Relaxed structures from a DFT study of a Si dangling bond (backed by two Si and one O) near the interface of HfO2/SiO2 on Si(001)

They can include metastable forms and reference structures, such as a clean host or a free molecule. Learned potentials proposed many of the starting structures, and made any amorphous part.

A reaction's end (H5Hf33O130Si122, charge -1), relaxed in r2SCAN:
290
Lattice="10.8885 0 0 0 10.8885 0 1.0762 -0.3654 37.9438" pbc="T T T"
Si 4.081 9.369 0.016
O 2.852 2.713 0.119
H 5.571 10.803 0.129
O 8.292 8.114 0.174
Si 4.021 3.842 0.293
Si 9.443 9.258 0.272
Si 1.607 1.69 0.421
Si 1.925 6.981 0.381
Si 7.155 6.988 0.5
Si 7.549 1.838 0.574
Si 9.202 3.612 0.617
H 5.691 0.123 0.861
Si 2.882 10.851 1.504
Si 5.671 2.773 1.649
Si 0.206 8.12 1.557
Si 5.526 8.249 1.62
Si 8.467 0.018 1.715
Si 3.01 5.443 1.726
Si 0.113 2.753 1.845
Si 8.285 5.403 1.799
Si 4.227 1.345 2.923
Si 1.541 9.54 2.946
Si 9.753 6.793 3.015
Si 6.98 9.531 2.987
Si 1.553 4.142 3.078
Si 4.349 6.825 3.077
Si 9.779 1.29 3.183
Si 6.912 4.104 3.153
Si 5.608 0.015 4.336
Si 2.901 8.185 4.348
Si 2.929 2.724 4.363
Si 8.337 2.701 4.427
Si 0.201 5.484 4.435
Si 8.371 8.177 4.356
Si 5.622 5.477 4.508
Si 0.259 10.822 4.463
Si 4.271 9.537 5.735
Si 6.959 1.348 5.751
Si 1.598 1.362 5.77
Si 4.241 4.082 5.785
Si 9.72 4.084 5.767
Si 1.563 6.848 5.762
Si 7.038 6.836 5.79
Si 9.723 9.499 5.774
Si 2.943 0.01 7.143
Si 8.347 -0.005 7.095
Si 0.206 2.719 7.118
Si 5.627 2.724 7.117
Si 8.377 5.449 7.149
Si 2.899 5.472 7.12
Si 5.644 8.191 7.123
Si 11.083 8.158 7.144
Si 4.306 1.375 8.508
Si 9.703 1.357 8.463
Si 1.552 4.112 8.478
Si 6.987 4.076 8.484
Si 4.281 6.809 8.482
Si 9.734 6.806 8.523
Si 1.56 9.524 8.486
Si 7.015 9.545 8.491
Si 11.046 -0.024 9.818
Si 8.338 2.705 9.842
Si 2.946 2.781 9.825
Si 5.637 5.443 9.85
Si 5.684 0.023 9.861
Si 11.088 5.441 9.874
Si 2.94 8.179 9.85
Si 8.357 8.175 9.867
Si 1.552 1.377 11.066
Si 9.675 4.082 11.19
Si 1.575 6.818 11.213
Si 6.979 6.812 11.215
Si 4.343 9.535 11.195
Si 7.018 1.357 11.281
Si 4.307 4.102 11.265
Si 9.697 9.534 11.26
Si 2.956 0.085 12.401
Si 11.053 2.654 12.429
Si 2.956 5.512 12.602
Si 8.33 5.459 12.573
Si 5.671 8.18 12.628
Si 11.101 8.173 12.577
Si 8.322 -0.04 12.694
Si 5.669 2.728 12.655
Si 1.521 4.038 13.712
Si 1.659 9.606 13.752
Si 4.271 1.311 13.931
Si 9.779 1.324 13.929
Si 9.724 6.813 13.934
Si 7.005 4.118 14.032
Si 4.245 6.916 14.048
Si 6.995 9.481 14.155
Si 2.617 2.516 15.069
Si 10.93 5.18 15.074
Si 0.552 0.187 15.171
Si 8.723 2.967 15.191
Si 3.272 8.772 15.225
Si 5.086 10.399 15.241
Si 5.844 5.767 15.313
Si 8.233 7.845 15.462
O 1.562 1.392 15.626
O 9.837 4.083 15.692
O 7.052 6.765 15.781
H 0.831 5.807 16.158
O 3.052 3.333 16.411
O 8.175 2.189 16.527
H 5.357 -0.058 16.645
O 11.193 10.254 16.579
O 5.103 5.413 16.727
O 2.486 8.656 16.7
O 8.905 8.102 16.955
Si 1.28 9.367 17.544
O 6.473 3.56 17.903
Si 7.856 2.726 18.017
Si 2.587 3.387 17.957
O 10.024 5.921 17.999
O 1.064 3.982 18.086
Si 5.307 4.658 18.128
Si 9.781 7.513 18.195
O 11.22 8.252 18.236
O 9.22 3.479 18.516
O 2.677 1.903 18.574
O 3.822 4.215 18.645
Si 10.498 4.503 18.651
O 1.958 10.265 18.711
O 7.442 1.517 18.985
O 5.94 5.584 19.301
Si 2.067 0.77 19.532
O 9.002 7.753 19.632
O 0.568 1.294 19.902
O 6.665 10.086 19.997
O 10.725 4.757 20.223
Si 7.532 0.56 20.268
O 9.129 0.272 20.448
Si 6.388 5.202 20.812
O 2.933 0.598 20.883
Si 10.39 1.049 21.065
O 7.832 4.545 21.084
Si 9.2 8.005 21.226
Hf 6 8.815 21.327
O 5.287 4.17 21.446
O 6.387 6.676 21.514
O 10.372 8.966 21.589
O 7.08 1.223 21.662
O 3.254 5.773 21.668
Hf 9.721 4.48 21.833
O 10.032 2.433 21.908
O 4.145 8.246 21.872
O 9.326 6.595 22.081
O 7.863 8.586 22.06
O 2.856 3.156 22.177
Si 3.891 4.381 22.2
O 1.55 7.709 22.158
O 11.04 0.293 22.346
Si 3.016 7.201 22.373
O 5.39 10.294 22.589
Hf 3.155 1.048 22.796
Hf 0.694 9.248 23.131
O 11.295 4.825 23.151
Hf 7.589 6.654 23.338
O 2.586 9.969 23.294
Hf 6.582 0.863 23.551
O 4.908 1.974 23.595
O 1.594 1.824 23.738
O 6.475 5.026 23.82
O 3.841 4.62 23.855
Hf 10.438 1.552 23.971
O 8.412 1.995 24.015
O 8.864 4.881 23.955
O 3.352 7.228 24.047
O 5.883 7.636 24.037
Hf 4.439 9.213 24.139
Hf 1.849 3.84 24.181
Hf 10.433 6.047 24.74
O 11.465 7.843 24.666
O 10.638 10.612 24.741
O 8.734 7.468 24.793
O 6.225 10.16 24.904
Hf 7.505 3.622 25.017
Hf 5.046 5.94 24.987
O 3.723 0.346 25.064
O 11.006 3.084 25.265
O 1.385 5.494 25.469
O 6.586 1.686 25.555
Hf 4.548 2.209 25.735
O 2.723 3.021 25.902
O 5.59 4.025 25.928
Hf 2.161 7.329 26.016
O 3.722 8.784 26.039
O 6.704 6.285 26.324
O 3.764 6.037 26.506
O 8.604 9.784 26.529
O 9.796 6.009 26.612
Hf 6.818 -0.235 26.774
O 1.463 0.783 26.849
Hf 8.302 7.601 26.794
Hf 10.525 10.428 26.8
O 8.001 3.773 26.906
O 1.289 9.131 26.874
Hf 3.025 10.482 26.92
O 9.93 1.462 27.038
Hf 0.947 2.723 27.171
O 4.702 0.892 27.357
O 6.499 8.827 27.571
Hf 6.517 4.928 27.898
O 9.979 7.963 28.02
O 1.956 6.917 28.072
O 7.275 1.145 28.2
O 10.398 3.927 28.198
O 2.251 3.805 28.317
Hf 8.884 2.509 28.384
O 4.915 3.674 28.45
Hf 3.387 5.485 28.497
O 8.029 6.19 28.547
Hf 9.962 5.867 28.76
O 5.232 6.399 28.849
O 2.785 9.732 28.878
O 10.63 10.346 28.878
Hf 0.843 8.524 28.987
Hf 5.607 1.889 29.221
O 0.94 1.88 29.338
O 7.309 3.487 29.406
Hf 5.766 8.341 29.41
O 5.42 10.5 29.673
O 3.734 1.517 29.894
O 11.082 6.948 30.108
Hf 2.369 2.985 30.203
O 9.299 1.903 30.269
O 2.921 5.125 30.377
O 7.382 8.207 30.38
Hf 3.615 10.372 30.543
Hf 10.913 0.505 30.59
O 9.546 4.695 30.718
O 4.413 8.487 30.91
O 0.929 9.374 30.889
O 5.852 2.523 31.239
Hf 7.937 3.266 31.405
O 1.948 0.867 31.603
O 1.06 3.708 31.635
Si 10.585 4.529 31.939
Si 7.718 8.406 31.952
O 3.506 3.39 32.07
O 7.069 4.943 32.071
O 9.183 7.845 32.192
Hf 11.176 7.889 32.162
O 9.887 0.102 32.265
O 2.405 7.23 32.271
O 7.475 9.954 32.318
Si 4.833 2.606 32.521
Hf 2.526 5.201 32.467
O 7.81 1.707 32.595
O 11.246 5.834 32.606
O 3.198 9.843 32.714
O 6.508 7.596 32.768
Si 8.416 0.256 32.922
O 4.259 1.114 32.858
O 4.724 5.954 32.95
Si 2.741 0.485 33.002
O 9.759 3.618 33.031
Hf 4.053 7.964 33.015
Si 6.376 5.944 33.104
O 5.443 3.309 33.854
O 11.181 8.741 33.939
O 1.911 0.793 34.31
O 2.415 5.181 34.414
O 8.281 0.098 34.54
O 7.185 5.829 34.508
Si 9.984 3.469 34.706
O 3.394 7.572 34.836
O 11.498 2.892 35.047
O 8.751 2.571 35.177
O 9.656 4.949 35.245
O 9.234 7.486 35.228
O 3.484 2.532 35.31
Si 5.111 2.794 35.393
Si 10.733 8.148 35.373
O 6.214 1.58 35.533
Si 1.947 1.965 35.451
Si 8.482 6.069 35.48
Si 2.404 6.415 35.465
Si 7.831 1.28 35.551
O 11.791 6.972 35.701
O 5.422 3.809 36.625
O 10.801 9.218 36.614
O 1.846 1.28 36.906
O 2.771 5.799 36.919
O 8.284 0.872 37.025
O 7.875 5.968 36.973
H 10.738 3.659 37.216
O 3.955 7.834 37.872

A reaction's end (H5Hf33O130Si122, charge -1), relaxed in r2SCAN:
290
Lattice="10.8885 0 0 0 10.8885 0 1.0762 -0.3654 37.9438" pbc="T T T"
O 2.81 2.778 0.134
Si 6.93 7.366 0.091
O 8.407 8.087 0.22
Si 9.468 9.305 0.243
Si 4.014 3.879 0.291
Si 1.532 1.805 0.437
Si 2.005 7.108 0.387
Si 4.034 9.491 0.503
Si 7.501 1.866 0.578
Si 9.077 3.728 0.63
Si 0.215 8.175 1.552
Si 2.726 0.127 1.661
Si 8.465 0.062 1.695
Si 5.643 2.808 1.663
Si 3.019 5.506 1.721
Si 8.068 5.581 1.673
Si 10.912 2.865 1.826
Si 5.567 8.264 1.786
Si 9.684 6.796 2.934
Si 4.23 1.42 2.986
Si 1.48 9.558 3.023
Si 7.013 9.619 3.042
Si 1.526 4.206 3.06
Si 6.93 4.165 3.124
Si 9.761 1.344 3.175
Si 4.321 6.835 3.151
Si 8.381 8.199 4.349
Si 5.604 0.067 4.38
Si 8.312 2.742 4.423
Si 2.893 2.787 4.377
Si 0.156 5.542 4.404
Si 2.879 8.217 4.396
Si 0.212 -0.012 4.498
Si 5.629 5.48 4.531
Si 1.573 1.411 5.785
Si 6.949 1.407 5.779
Si 4.216 4.124 5.806
Si 9.702 4.127 5.756
Si 1.514 6.878 5.772
Si 7.029 6.874 5.79
Si 9.687 9.537 5.794
Si 4.259 9.578 5.759
Si 8.319 0.034 7.115
Si 5.603 2.769 7.139
Si 11.067 2.768 7.125
Si 2.867 5.513 7.13
Si 5.633 8.223 7.133
Si 2.922 0.055 7.154
Si 8.364 5.486 7.151
Si 11.055 8.2 7.159
Si 4.286 1.412 8.524
Si 9.684 1.396 8.471
Si 1.529 4.149 8.49
Si 6.971 4.121 8.494
Si 4.26 6.843 8.488
Si 9.712 6.841 8.534
Si 1.54 9.562 8.495
Si 6.994 9.578 8.507
Si 11.026 0.013 9.827
Si 2.925 2.817 9.835
Si 5.663 0.055 9.873
Si 8.317 2.741 9.85
Si 5.617 5.48 9.86
Si 11.068 5.477 9.885
Si 2.921 8.214 9.857
Si 8.337 8.208 9.88
Si 1.533 1.412 11.074
Si 9.656 4.115 11.198
Si 6.959 6.847 11.226
Si 1.557 6.853 11.221
Si 4.323 9.566 11.204
Si 7 1.39 11.289
Si 4.289 4.136 11.273
Si 9.678 9.568 11.268
Si 2.936 0.116 12.407
Si 11.036 2.688 12.437
Si 2.938 5.545 12.61
Si 8.312 5.492 12.579
Si 5.653 8.212 12.639
Si 11.082 8.206 12.584
Si 8.304 -0.007 12.702
Si 5.65 2.759 12.661
Si 1.506 4.068 13.72
Si 1.644 9.636 13.758
Si 4.255 1.339 13.935
Si 9.765 1.353 13.934
Si 9.708 6.843 13.938
Si 6.99 4.147 14.034
Si 4.231 6.942 14.056
Si 6.979 9.512 14.166
Si 2.603 2.542 15.073
Si 10.914 5.21 15.079
Si 0.538 0.214 15.179
Si 8.708 2.996 15.192
Si 3.258 8.797 15.226
Si 5.069 10.428 15.249
Si 5.832 5.79 15.319
Si 8.218 7.872 15.469
O 1.546 1.421 15.634
O 9.821 4.113 15.697
O 7.035 6.794 15.787
H 0.815 5.838 16.163
O 3.05 3.354 16.414
O 8.158 2.214 16.523
O 11.18 10.277 16.585
H 5.335 -0.026 16.653
O 5.101 5.423 16.734
O 2.469 8.669 16.697
O 8.893 8.119 16.962
Si 1.268 9.383 17.544
O 6.459 3.562 17.925
Si 7.849 2.736 18.02
Si 2.582 3.403 17.959
O 10.018 5.934 18.001
O 1.057 3.993 18.081
Si 5.3 4.669 18.136
Si 9.772 7.525 18.198
O 11.209 8.269 18.239
O 9.214 3.49 18.515
O 2.678 1.918 18.573
Si 10.492 4.514 18.648
O 3.812 4.234 18.651
O 1.958 10.277 18.707
O 7.452 1.513 18.977
O 5.938 5.598 19.304
Si 2.071 0.78 19.529
O 8.993 7.759 19.636
O 0.573 1.304 19.902
O 6.676 10.082 19.99
O 10.727 4.762 20.22
Si 7.541 0.557 20.26
O 9.138 0.269 20.444
Si 6.397 5.202 20.809
O 2.942 0.599 20.875
Si 10.397 1.048 21.064
O 7.841 4.542 21.076
Si 9.204 8.004 21.228
Hf 6.011 8.81 21.319
O 5.297 4.165 21.44
O 6.4 6.673 21.517
O 10.38 8.96 21.586
O 7.087 1.221 21.654
O 3.265 5.766 21.663
Hf 9.727 4.475 21.83
O 10.039 2.43 21.909
O 4.159 8.238 21.876
O 9.331 6.592 22.079
O 7.869 8.587 22.066
O 2.866 3.15 22.172
Si 3.902 4.375 22.194
O 1.562 7.703 22.152
O 11.047 0.288 22.341
Si 3.026 7.193 22.37
O 5.397 10.29 22.579
Hf 3.167 1.039 22.789
O 11.307 4.819 23.144
Hf 0.704 9.241 23.127
Hf 7.598 6.647 23.339
O 2.596 9.962 23.286
Hf 6.593 0.855 23.542
O 4.919 1.967 23.589
O 1.606 1.814 23.732
O 3.853 4.612 23.85
O 6.486 5.015 23.813
O 8.875 4.872 23.95
Hf 10.45 1.541 23.97
O 8.424 1.984 24.009
O 3.362 7.217 24.044
O 5.894 7.624 24.041
Hf 4.45 9.203 24.131
Hf 1.861 3.83 24.173
Hf 10.448 6.037 24.733
O 11.48 7.832 24.66
O 10.653 10.6 24.735
O 8.751 7.46 24.788
O 6.242 10.149 24.889
Hf 7.518 3.612 25.009
Hf 5.058 5.927 24.984
O 3.738 0.333 25.055
O 11.02 3.076 25.259
O 6.598 1.673 25.547
O 1.4 5.484 25.463
Hf 4.561 2.197 25.729
O 2.737 3.01 25.895
O 5.604 4.012 25.922
Hf 2.176 7.317 26.011
O 3.737 8.772 26.032
O 6.725 6.264 26.314
O 3.779 6.024 26.504
O 8.62 9.771 26.522
O 9.811 5.994 26.605
Hf 6.833 -0.249 26.759
O 1.477 0.771 26.839
Hf 8.319 7.585 26.785
Hf 10.54 10.414 26.795
O 8.019 3.755 26.897
O 1.302 9.117 26.867
Hf 3.038 10.469 26.912
O 9.947 1.448 27.023
Hf 0.964 2.711 27.161
O 4.716 0.877 27.349
O 6.515 8.806 27.546
Hf 6.533 4.909 27.89
O 9.993 7.948 28.015
O 1.976 6.908 28.069
O 7.293 1.127 28.184
O 10.415 3.908 28.186
O 2.266 3.795 28.312
Hf 8.902 2.49 28.372
O 4.93 3.655 28.442
Hf 3.403 5.474 28.498
O 8.043 6.174 28.541
Hf 9.977 5.847 28.751
O 5.255 6.378 28.838
O 2.787 9.725 28.869
O 10.644 10.334 28.872
Hf 0.853 8.508 28.98
Hf 5.629 1.875 29.207
O 0.959 1.861 29.337
O 7.326 3.461 29.393
Hf 5.801 8.32 29.387
O 5.446 10.476 29.652
O 3.758 1.495 29.885
O 11.101 6.922 30.096
Hf 2.394 2.965 30.192
O 9.311 1.875 30.258
O 2.946 5.105 30.379
O 7.42 8.21 30.358
Hf 3.643 10.355 30.52
Hf 10.931 0.484 30.591
O 9.569 4.668 30.696
O 4.426 8.454 30.862
O 0.928 9.349 30.885
O 5.869 2.502 31.227
Hf 7.961 3.226 31.394
O 1.973 0.84 31.602
O 1.086 3.674 31.623
Si 10.604 4.486 31.915
Si 7.745 8.383 31.934
O 7.093 4.914 32.031
O 3.521 3.363 32.066
Hf 11.197 7.85 32.15
O 9.203 7.809 32.182
O 9.901 0.099 32.272
O 2.425 7.195 32.254
O 7.499 9.924 32.325
Si 4.855 2.587 32.512
Hf 2.54 5.168 32.474
O 7.804 1.676 32.598
O 11.263 5.787 32.598
O 6.522 7.567 32.727
O 3.248 9.817 32.671
Si 8.429 0.234 32.929
O 4.29 1.095 32.86
O 4.754 5.921 32.928
Si 2.779 0.45 32.99
O 9.776 3.526 32.971
Hf 4.096 7.931 32.952
Si 6.408 5.912 33.07
O 5.455 3.31 33.84
O 11.213 8.726 33.912
O 1.967 0.722 34.319
O 2.472 5.214 34.428
O 8.285 0.075 34.55
O 7.245 5.804 34.456
Si 10.019 3.4 34.652
O 3.461 7.62 34.797
O 11.535 2.835 34.987
O 9.752 4.913 35.099
O 8.792 2.528 35.191
O 9.302 7.436 35.199
O 3.499 2.514 35.298
Si 1.972 1.923 35.429
Si 5.122 2.795 35.378
Si 8.568 5.999 35.41
Si 10.772 8.149 35.356
O 6.215 1.574 35.504
Si 2.479 6.473 35.451
Si 7.83 1.26 35.557
O 11.867 7.014 35.711
O 5.422 3.805 36.616
O 10.804 9.248 36.575
O 1.847 1.279 36.901
O 8.07 5.752 36.92
O 2.904 5.933 36.917
O 8.185 0.845 37.057
H 7.35 7.968 37.055
H 10.648 3.645 37.201
H 5.762 9.761 37.271
O 4.079 7.962 37.897

A reaction's end (H5Hf33O130Si122, charge -1), relaxed in r2SCAN:
290
Lattice="10.8885 0 0 0 10.8885 0 1.0762 -0.3654 37.9438" pbc="T T T"
Si 4.164 9.459 0.014
O 2.842 2.74 0.125
O 8.32 8.102 0.178
Si 4.026 3.855 0.285
Si 9.457 9.261 0.265
Si 1.612 1.7 0.423
Si 2 7.056 0.364
Si 7.158 7.003 0.502
Si 7.512 1.804 0.568
Si 9.175 3.587 0.604
Si 0.242 8.147 1.54
Si 2.894 10.868 1.513
Si 5.664 2.772 1.646
Si 5.545 8.283 1.628
Si 8.472 0.016 1.709
Si 3.032 5.476 1.711
Si 0.105 2.76 1.834
Si 8.285 5.399 1.782
Si 4.24 1.352 2.93
Si 1.559 4.162 3.049
Si 9.771 6.798 2.983
Si 1.551 9.558 2.953
Si 6.996 9.552 2.996
Si 6.917 4.105 3.144
Si 4.366 6.843 3.078
Si 9.779 1.298 3.178
Si 5.618 0.026 4.346
Si 2.927 2.735 4.344
Si 2.91 8.196 4.346
Si 8.384 8.176 4.339
Si 8.341 2.708 4.424
Si 0.209 5.494 4.42
Si 5.629 5.481 4.503
Si 0.258 10.833 4.462
Si 4.277 9.545 5.735
Si 1.6 1.375 5.761
Si 6.966 1.36 5.756
Si 4.243 4.086 5.774
Si 9.727 4.095 5.756
Si 7.049 6.84 5.779
Si 1.567 6.856 5.753
Si 9.725 9.504 5.767
Si 2.945 0.022 7.136
Si 8.351 0 7.092
Si 0.21 2.73 7.111
Si 5.628 2.734 7.114
Si 2.902 5.478 7.111
Si 8.385 5.456 7.143
Si 5.653 8.196 7.115
Si 11.086 8.165 7.137
Si 4.308 1.384 8.505
Si 9.708 1.365 8.457
Si 1.555 4.121 8.473
Si 6.991 4.086 8.478
Si 4.286 6.814 8.473
Si 9.738 6.814 8.518
Si 1.562 9.533 8.479
Si 7.018 9.552 8.487
Si 11.049 -0.016 9.813
Si 8.34 2.713 9.836
Si 2.948 2.789 9.821
Si 5.641 5.451 9.845
Si 2.943 8.186 9.842
Si 5.685 0.03 9.856
Si 11.091 5.449 9.87
Si 8.361 8.182 9.863
Si 1.554 1.385 11.062
Si 9.677 4.089 11.184
Si 1.578 6.826 11.207
Si 6.982 6.82 11.212
Si 4.345 9.541 11.189
Si 7.02 1.364 11.275
Si 4.31 4.111 11.261
Si 9.699 9.542 11.255
Si 2.958 0.091 12.396
Si 11.055 2.662 12.425
Si 5.671 2.735 12.649
Si 2.958 5.52 12.598
Si 8.332 5.466 12.569
Si 5.673 8.186 12.624
Si 11.103 8.18 12.572
Si 8.324 -0.032 12.688
Si 1.523 4.046 13.708
Si 1.661 9.614 13.747
Si 4.272 1.318 13.926
Si 9.78 1.331 13.924
Si 9.727 6.82 13.93
Si 7.007 4.125 14.027
Si 4.247 6.923 14.046
Si 6.996 9.488 14.151
Si 2.618 2.523 15.065
Si 10.931 5.187 15.071
Si 0.553 0.193 15.166
Si 8.723 2.974 15.188
Si 3.273 8.779 15.221
Si 5.088 10.407 15.237
Si 5.845 5.772 15.311
Si 8.235 7.851 15.459
O 1.563 1.398 15.621
O 9.838 4.089 15.687
O 7.054 6.77 15.776
H 0.832 5.813 16.156
O 3.052 3.338 16.408
O 8.175 2.196 16.522
H 5.359 -0.049 16.64
O 11.193 10.259 16.574
O 5.108 5.417 16.725
O 2.487 8.663 16.695
O 8.906 8.106 16.953
Si 1.28 9.372 17.54
O 6.473 3.562 17.902
Si 7.857 2.728 18.015
Si 2.588 3.392 17.955
O 10.026 5.925 17.996
O 1.064 3.988 18.084
Si 5.309 4.661 18.127
Si 9.782 7.517 18.194
O 11.221 8.256 18.232
O 9.221 3.483 18.512
O 2.677 1.908 18.571
O 3.822 4.22 18.641
Si 10.498 4.507 18.649
O 1.958 10.271 18.706
O 7.446 1.517 18.979
O 5.941 5.587 19.3
Si 2.067 0.774 19.53
O 9.002 7.757 19.63
O 0.568 1.298 19.9
O 6.667 10.088 19.993
O 10.724 4.76 20.222
Si 7.533 0.562 20.265
O 9.13 0.274 20.447
Si 6.389 5.204 20.812
O 2.934 0.6 20.88
Si 10.391 1.051 21.064
O 7.833 4.546 21.084
Si 9.2 8.007 21.224
Hf 6.001 8.816 21.324
O 5.287 4.172 21.446
O 6.388 6.678 21.513
O 10.372 8.968 21.586
O 7.079 1.227 21.657
O 3.255 5.773 21.667
Hf 9.722 4.482 21.833
O 10.033 2.435 21.907
O 4.147 8.247 21.873
O 9.324 6.597 22.079
O 7.864 8.589 22.059
O 2.855 3.158 22.175
Si 3.891 4.382 22.2
O 1.551 7.71 22.156
O 11.042 0.296 22.344
Si 3.017 7.202 22.372
O 5.391 10.296 22.584
Hf 3.153 1.049 22.794
Hf 0.694 9.248 23.13
O 11.295 4.828 23.15
Hf 7.589 6.656 23.339
O 2.586 9.97 23.291
Hf 6.581 0.866 23.547
O 4.906 1.975 23.59
O 1.593 1.826 23.738
O 6.475 5.028 23.821
O 3.842 4.62 23.856
Hf 10.438 1.554 23.97
O 8.412 1.998 24.012
O 8.864 4.881 23.954
O 3.352 7.228 24.046
O 5.884 7.636 24.038
Hf 4.439 9.214 24.136
Hf 1.848 3.842 24.182
Hf 10.432 6.046 24.744
O 11.464 7.842 24.663
O 10.636 10.614 24.738
O 8.733 7.467 24.796
O 6.226 10.163 24.899
Hf 7.503 3.623 25.018
Hf 5.046 5.941 24.989
O 3.722 0.347 25.059
O 11.004 3.087 25.265
O 1.385 5.495 25.469
O 6.584 1.688 25.551
Hf 4.546 2.211 25.73
O 2.722 3.023 25.903
O 5.588 4.026 25.928
Hf 2.161 7.331 26.015
O 3.72 8.786 26.034
O 6.703 6.286 26.328
O 3.765 6.039 26.507
O 8.604 9.78 26.531
O 9.796 6.009 26.616
Hf 6.819 -0.234 26.769
O 1.461 0.786 26.849
Hf 8.302 7.598 26.797
Hf 10.524 10.432 26.797
O 7.998 3.774 26.907
O 1.285 9.132 26.87
Hf 3.024 10.484 26.915
O 9.925 1.465 27.033
Hf 0.945 2.726 27.173
O 4.696 0.898 27.353
O 6.491 8.832 27.567
Hf 6.515 4.93 27.904
O 9.976 7.958 28.027
O 1.956 6.92 28.067
O 7.27 1.146 28.195
O 10.392 3.929 28.203
O 2.246 3.808 28.32
Hf 8.879 2.51 28.382
O 4.912 3.682 28.456
Hf 3.387 5.486 28.499
O 8.029 6.185 28.553
Hf 9.963 5.867 28.768
O 5.23 6.407 28.854
O 2.79 9.724 28.87
O 10.626 10.347 28.872
Hf 0.842 8.524 28.982
Hf 5.6 1.886 29.219
O 0.929 1.885 29.334
O 7.307 3.486 29.408
Hf 5.763 8.352 29.41
O 5.412 10.511 29.669
O 3.724 1.522 29.892
O 11.094 6.947 30.109
Hf 2.357 2.991 30.21
O 9.289 1.896 30.268
O 2.908 5.134 30.377
O 7.398 8.228 30.352
Hf 3.603 10.379 30.538
Hf 10.905 0.508 30.585
O 9.547 4.69 30.739
O 4.43 8.508 30.927
O 0.935 9.384 30.878
O 5.855 2.503 31.239
Hf 7.939 3.257 31.406
O 1.928 0.897 31.596
O 1.061 3.712 31.652
Si 7.739 8.405 31.925
Si 10.586 4.53 31.963
O 3.515 3.405 32.058
O 7.059 4.924 32.073
O 9.205 7.852 32.166
Hf 11.201 7.894 32.159
O 9.893 0.104 32.272
O 2.417 7.246 32.281
O 7.483 9.951 32.307
Si 4.828 2.603 32.513
Hf 2.537 5.222 32.471
O 7.817 1.706 32.611
O 11.25 5.84 32.619
O 6.538 7.581 32.733
O 3.146 9.85 32.681
Si 8.42 0.25 32.924
O 4.241 1.114 32.852
Si 2.717 0.493 32.99
O 4.726 5.978 32.957
Hf 4.078 8 33.034
O 9.757 3.616 33.056
Si 6.379 5.944 33.094
O 5.434 3.311 33.846
O 11.181 8.738 33.94
H 5.489 9.644 34.143
O 1.9 0.795 34.309
O 2.426 5.187 34.422
O 8.264 0.072 34.541
O 7.177 5.832 34.506
Si 9.973 3.451 34.73
O 3.382 7.595 34.838
H 5.237 9.354 34.798
O 11.497 2.893 35.063
O 8.77 2.519 35.224
O 9.233 7.475 35.223
O 3.479 2.534 35.31
O 9.626 4.925 35.274
Si 5.106 2.792 35.382
Si 10.73 8.141 35.369
O 6.195 1.567 35.504
Si 1.944 1.963 35.454
Si 8.469 6.068 35.485
Si 2.406 6.428 35.463
Si 7.806 1.244 35.561
O 11.784 6.962 35.705
O 5.432 3.801 36.615
O 10.798 9.218 36.606
O 1.856 1.27 36.907
O 2.812 5.854 36.921
O 7.852 5.995 36.976
O 8.175 0.802 37.051
H 10.719 3.631 37.207
O 4.053 7.888 37.845
